Relaxed crystal structures

K3BN2 (I4/mmm), relaxed in r2SCAN+rVV10:
{"group": "I4/mmm", "cell": {"a": 4.446, "c": 11.73}, "sites": [["K", "4d", 0, 0.5, 0.25], ["K", "2b", 0, 0, 0.5], ["B", "2a", 0, 0, 0], ["N", "4e", 0, 0, 0.115]]}

Li4BN2(N3) (P4/mmm), relaxed in r2SCAN+rVV10:
{"group": "P4/mmm", "cell": {"a": 3.727, "c": 8.765}, "sites": [["Li", "4i", 0, 0.5, 0.2219], ["B", "1a", 0, 0, 0], ["N", "2g", 0, 0, 0.153], ["N", "1d", 0.5, 0.5, 0.5], ["N", "2h", 0.5, 0.5, 0.3661]]}

Li4BN2(N3) (Cmmm), relaxed in r2SCAN+rVV10:
{"group": "Cmmm", "cell": {"a": 8.881, "b": 5.249, "c": 5.218}, "sites": [["Li", "8m", 0.25, 0.25, 0.2198], ["B", "2a", 0, 0, 0], ["N", "4g", 0.1507, 0, 0], ["N", "2c", 0.5, 0, 0.5], ["N", "4h", 0.3681, 0, 0.5]]}

LiCaBN2 (P4/nmm), relaxed in r2SCAN+rVV10:
{"group": "P4/nmm", "origin": 2, "cell": {"a": 3.59, "c": 9.597}, "sites": [["Li", "2a", 0.75, 0.25, 0], ["Ca", "2c", 0.25, 0.25, 0.6267], ["B", "2c", 0.25, 0.25, 0.2396], ["N", "2c", 0.25, 0.25, 0.1037], ["N", "2c", 0.25, 0.25, 0.3819]]}

KLi2BN2 (I4/mmm), relaxed in r2SCAN+rVV10:
{"group": "I4/mmm", "cell": {"a": 3.901, "c": 9.086}, "sites": [["Li", "4d", 0, 0.5, 0.25], ["K", "2b", 0, 0, 0.5], ["B", "2a", 0, 0, 0], ["N", "4e", 0, 0, 0.1474]]}

Li3BN2 (I4/mmm), relaxed in r2SCAN+rVV10:
{"group": "I4/mmm", "cell": {"a": 3.442, "c": 9.674}, "sites": [["Li", "4d", 0, 0.5, 0.25], ["Li", "2b", 0, 0, 0.5], ["B", "2a", 0, 0, 0], ["N", "4e", 0, 0, 0.1376]]}

Ca2BN2(N3) (R-3m), relaxed in r2SCAN+rVV10:
{"group": "R-3m", "cell": {"a": 3.732, "c": 30.226}, "sites": [["Ca", "6c", 0, 0, 0.2611], ["B", "3a", 0, 0, 0], ["N", "6c", 0, 0, 0.0442], ["N", "3b", 0, 0, 0.5], ["N", "6c", 0, 0, 0.4611]]}

Ca2BN2(N3) (C2/m), relaxed in r2SCAN+rVV10:
{"group": "C2/m", "cell": {"a": 6.421, "b": 3.753, "c": 10.631, "beta": 110.09}, "sites": [["Ca", "4i", 0.4615, 0, 0.2187], ["B", "2a", 0, 0, 0], ["N", "4i", 0.0781, 0, 0.1339], ["N", "2c", 0, 0, 0.5], ["N", "4i", 0.8831, 0, 0.3873]]}
